Relaxed point defects in Al2AsP (P-4m2)

Each is one defect in a periodic cell, named by the atoms that it adds and removes. Nearby atoms may have rearranged, and its site needn't be the most stable one. Unless it was free, the lattice is the bulk crystal's, which may come from another functional.

One interstitial O atom (Al24As12OP12, charge -2), relaxed in r2SCAN:
49
Lattice="-3.9431 -7.8862 -5.5773 3.9431 -7.8862 5.5773 -7.8862 3.9431 5.5773" pbc="T T T"
Al -3.933 -6.253 -3.901
O -3.92 -7.893 -2.795
P -6.011 -5.83 -2.794
Al -5.554 -7.896 -1.682
Al -2.297 -7.886 -1.676
Al -1.914 -11.88 -1.42
Al -5.928 -3.929 -1.423
Al -1.903 -3.876 -1.386
As -7.727 -7.897 -0.119
As -0.151 -7.883 -0.078
As -3.947 -11.81 -0.015
As -3.944 -3.961 0.006
As -7.901 -3.934 0.023
As -0.006 -11.977 0.1
As 0.035 -3.79 0.096
As -3.935 -7.88 0.154
Al -0.029 -9.875 1.357
Al -7.835 -5.985 1.39
Al -0.013 -5.888 1.353
Al -3.976 -1.987 1.439
Al -3.939 -9.868 1.482
Al -3.94 -5.899 1.508
Al -7.875 -1.946 1.454
Al 0.025 -1.638 1.673
P -5.919 -9.86 2.785
P -1.959 -9.863 2.804
P 1.93 -9.852 2.755
P -9.733 -6.021 2.791
P -5.917 -5.915 2.826
P -1.943 -5.912 2.799
P -2.05 -2.07 2.777
P -5.922 -1.958 2.809
P -9.773 -1.848 2.822
Al -5.905 -11.837 4.093
Al -1.962 -7.883 4.12
Al 1.959 -7.874 4.052
Al -1.997 -3.964 4.149
Al -5.97 -7.903 4.175
Al -6 -3.937 4.165
Al -5.895 0.014 4.2
As -3.936 -7.884 5.557
As 0.014 -7.89 5.565
As -3.981 -3.949 5.582
Al -3.97 -5.917 7.019
Al -0.033 -5.9 6.99
Al -3.935 -1.926 6.967
P -1.984 -5.931 8.344
P -5.929 -1.966 8.308
As -3.952 -3.943 10.999

One interstitial O atom (Al24As12OP12, charge -1, atomic moments summing to 0.5 μB), loosely relaxed in r2SCAN:
49
Lattice="-3.9431 -7.8862 -5.5773 3.9431 -7.8862 5.5773 -7.8862 3.9431 5.5773" pbc="T T T"
Al -3.936 -6.27 -3.842
O -3.921 -7.891 -2.774
P -6.017 -5.827 -2.787
Al -5.566 -7.897 -1.663
Al -2.297 -7.885 -1.657
Al -1.951 -11.89 -1.433
Al -5.931 -3.928 -1.413
Al -1.941 -3.867 -1.396
As -7.724 -7.896 -0.118
As -0.152 -7.882 -0.09
As -0.002 -11.972 0.046
As -3.951 -3.963 0.013
As -7.9 -3.937 0.033
As -3.935 -7.884 0.161
Al -0.036 -9.876 1.4
Al -7.826 -5.989 1.389
Al -0.022 -5.884 1.393
Al -3.977 -1.987 1.436
Al -7.866 -1.941 1.446
Al -3.936 -9.873 1.48
Al -3.939 -5.902 1.509
Al 0.022 -1.623 1.728
P 1.939 -9.853 2.747
P -5.92 -9.864 2.772
P -1.964 -9.866 2.811
P -9.727 -6.022 2.791
P -5.916 -5.912 2.826
P -1.949 -5.912 2.806
P -2.056 -2.072 2.784
P -5.922 -1.96 2.808
P -9.763 -1.846 2.821
Al 1.924 -7.874 4.042
Al -5.87 -11.836 4.075
Al -5.934 -7.911 4.146
Al -1.96 -7.884 4.124
Al -2.002 -3.965 4.156
Al -5.987 -3.937 4.162
Al -5.863 0.021 4.175
As -3.933 -7.881 5.556
As 0.011 -7.888 5.57
As -3.983 -3.947 5.582
As -0.01 -3.924 5.564
As -7.852 0.151 5.622
Al -3.961 -5.915 7.009
Al -0.031 -5.898 6.986
Al -3.933 -1.927 6.956
P -1.981 -5.927 8.338
P -5.926 -1.968 8.3
As -3.95 -3.942 10.964

One interstitial O atom (Al48As24OP24), loosely relaxed in r2SCAN:
97
Lattice="0 7.8862 11.1547 7.8862 -11.8293 0 7.8862 11.8293 0" pbc="T T T"
As 3.934 -3.935 0.002
As 0.016 0.027 0.036
As 3.916 -0.009 0.044
As 7.879 0.011 0.002
As 11.844 0.012 0.007
As 7.888 7.905 0.004
Al 7.825 -9.707 1.293
Al 7.869 -5.854 1.406
Al 7.885 -1.952 1.439
Al 11.842 -1.953 1.444
Al 4.006 2.044 1.362
Al 7.892 1.981 1.438
Al 11.849 1.982 1.444
Al 7.888 5.924 1.432
Al 11.826 5.919 1.435
Al 3.955 5.969 1.419
Al 3.936 -1.989 1.476
Al 7.897 9.865 1.465
P 1.947 2.348 2.52
P 9.852 -5.784 2.736
P 5.915 -5.901 2.778
P 5.917 -1.971 2.796
P 9.86 -1.926 2.779
P 5.917 1.981 2.786
P 9.865 1.978 2.782
P 13.834 1.984 2.776
P 5.915 5.93 2.778
P 9.854 5.873 2.783
P 9.856 9.725 2.816
P 5.921 9.861 2.798
O 1.588 1.066 3.409
Al 5.915 -3.942 4.141
Al 9.858 -3.871 4.132
Al 5.904 0 4.134
Al 9.862 0.023 4.138
Al 9.86 3.928 4.139
Al 5.906 3.959 4.123
Al 13.816 3.953 4.118
Al 1.975 4.125 4.088
Al 5.916 7.89 4.142
Al 5.947 11.831 4.141
Al 9.85 7.795 4.163
Al 9.802 11.51 4.349
As 0.021 3.934 5.55
As 7.889 -3.939 5.578
As 3.96 -0.034 5.615
As 7.882 0.009 5.572
As 11.841 0.012 5.57
As 7.876 3.95 5.566
As 3.924 3.964 5.551
As 11.844 3.954 5.565
As 3.939 7.9 5.576
As 7.874 7.864 5.599
As 11.83 7.873 5.589
As 7.812 11.724 5.712
Al 7.899 -5.924 7.005
Al 7.882 -1.965 7.014
Al 3.904 1.985 6.984
Al 7.874 1.985 7.002
Al 11.843 1.987 7.001
Al 3.936 5.923 7.012
Al 7.876 5.902 7.029
Al 11.843 5.91 7.028
Al 11.839 9.832 7.049
Al 3.937 9.868 7.017
Al 7.902 13.788 7.002
Al 7.836 9.779 7.115
P 5.878 2.008 8.316
P 9.859 2.001 8.332
P 5.929 13.828 8.346
P 5.922 -1.977 8.378
P 9.851 -1.963 8.366
P 1.971 5.927 8.369
P 5.897 5.922 8.368
P 9.859 5.925 8.362
P 13.821 5.926 8.363
P 5.862 9.833 8.423
P 9.856 9.844 8.389
P 9.852 13.808 8.367
Al 5.86 0.044 9.646
Al 9.852 0.035 9.669
Al 1.968 3.953 9.712
Al 5.892 3.953 9.698
Al 9.86 3.957 9.699
Al 13.815 3.959 9.704
Al 1.967 7.898 9.722
Al 9.865 7.882 9.73
Al 13.825 7.886 9.731
Al 9.852 11.831 9.713
Al 5.921 11.858 9.689
Al 5.882 7.866 9.753
As 7.835 0.126 11.036
As 7.875 3.99 11.122
As 11.837 3.982 11.133
As 7.877 11.839 11.15
As 11.823 11.838 11.15
As 3.942 11.904 11.106
